Relaxed structures: Fm-3m HfN(100) on Pm-3m ZrRu(100)

1 cell of HfN(100) on 1 of ZrRu(100), with [01-1] along [010]; the film is strained by +1.9% and +1.9% in the plane and −0.4% along its normal. The learned potential PET-MAD placed the film on the substrate, for up to three pairs of terminations. DFT then relaxed up to 6 Å on each side of the interface, with the rest of the substrate held and the rest of the film rigid, and the same atoms of each slab alone.

The interface (6 Hf, 6 N, 4 Ru and 4 Zr atoms), relaxed in r2SCAN+rVV10:
20
Lattice="3.2541 0 0 0 3.2541 0 0 0 38.4" pbc="T T F"
Zr 0 0.003 6.909
Ru 1.626 1.625 8.461
Zr 0.004 0.003 10.154
Ru 1.627 1.627 11.775
Zr 3.252 0.001 13.389
Ru 1.624 1.63 15
Zr 3.25 0.005 16.64
Ru 1.622 1.633 18.162
Hf 3.248 0.007 20.017
N 1.621 1.635 20.267
N 3.247 0.008 22.31
Hf 1.62 1.635 22.428
Hf 3.247 0.009 24.626
N 1.62 1.636 24.645
N 3.247 0.009 26.86
Hf 1.619 1.636 26.86
Hf 3.249 0.008 29.099
N 1.624 1.635 29.126
Hf 1.624 1.635 31.244
N 3.254 0.008 31.428

The strained slab of Fm-3m HfN(100) alone (6 Hf and 6 N atoms), relaxed in r2SCAN+rVV10:
12
Lattice="3.2541 0 0 0 3.2541 0 0 0 25.6" pbc="T T F"
N 1.611 1.64 7.169
Hf 3.238 0.013 7.335
N 3.238 0.013 9.41
Hf 1.611 1.64 9.511
Hf 3.238 0.013 11.648
N 1.611 1.64 11.742
N 3.238 0.013 13.916
Hf 1.611 1.64 13.916
Hf 3.24 0.013 16.155
N 1.615 1.64 16.181
Hf 1.616 1.64 18.3
N 3.245 0.013 18.483

The interface (6 Hf, 6 N, 4 Ru and 4 Zr atoms), relaxed in r2SCAN+rVV10:
20
Lattice="3.2541 0 0 0 3.2541 0 0 0 38.4" pbc="T T F"
Ru 1.625 1.621 6.886
Zr 3.253 3.247 8.139
Ru 1.626 1.624 9.872
Zr 0 0 11.43
Ru 1.627 1.627 13.093
Zr 0 3.253 14.683
Ru 1.628 1.626 16.318
Zr 0.001 3.253 17.912
Hf 1.628 1.626 20.095
N 0.001 3.253 20.194
Hf 0 3.252 22.344
N 1.627 1.625 22.36
Hf 1.628 1.626 24.618
N 0.001 3.253 24.603
N 1.628 1.626 26.838
Hf 0.001 3.253 26.838
Hf 1.631 1.625 29.077
N 0.005 3.252 29.104
Hf 0.006 3.252 31.222
N 1.635 1.625 31.406
